Relaxed crystal structures

CaCoAlO4 (P21/m), relaxed in r2SCAN:
{"group": "P2_1/m", "cell": {"a": 4.88, "b": 5.643, "c": 5.625, "beta": 105.04}, "sites": [["Ca", "2e", 0.6975, 0.25, 0.4983], ["Al", "2a", 0, 0, 0], ["Co", "2e", 0.4934, 0.25, -0.0106], ["O", "4f", 0.3913, 0.0036, 0.191], ["O", "2e", 0.8844, 0.25, 0.1738], ["O", "2e", 0.1017, 0.25, 0.8119]]}

CaGaAlO4 (P21/m), relaxed in r2SCAN:
{"group": "P2_1/m", "cell": {"a": 5.004, "b": 5.744, "c": 5.715, "beta": 106.17}, "sites": [["Ca", "2e", 0.6975, 0.25, 0.5018], ["Ga", "2a", 0, 0, 0], ["Al", "2e", 0.4887, 0.25, -0.0222], ["O", "4f", 0.4083, 0.0022, 0.1963], ["O", "2e", 0.8709, 0.25, 0.1731], ["O", "2e", 0.1113, 0.25, 0.8105]]}
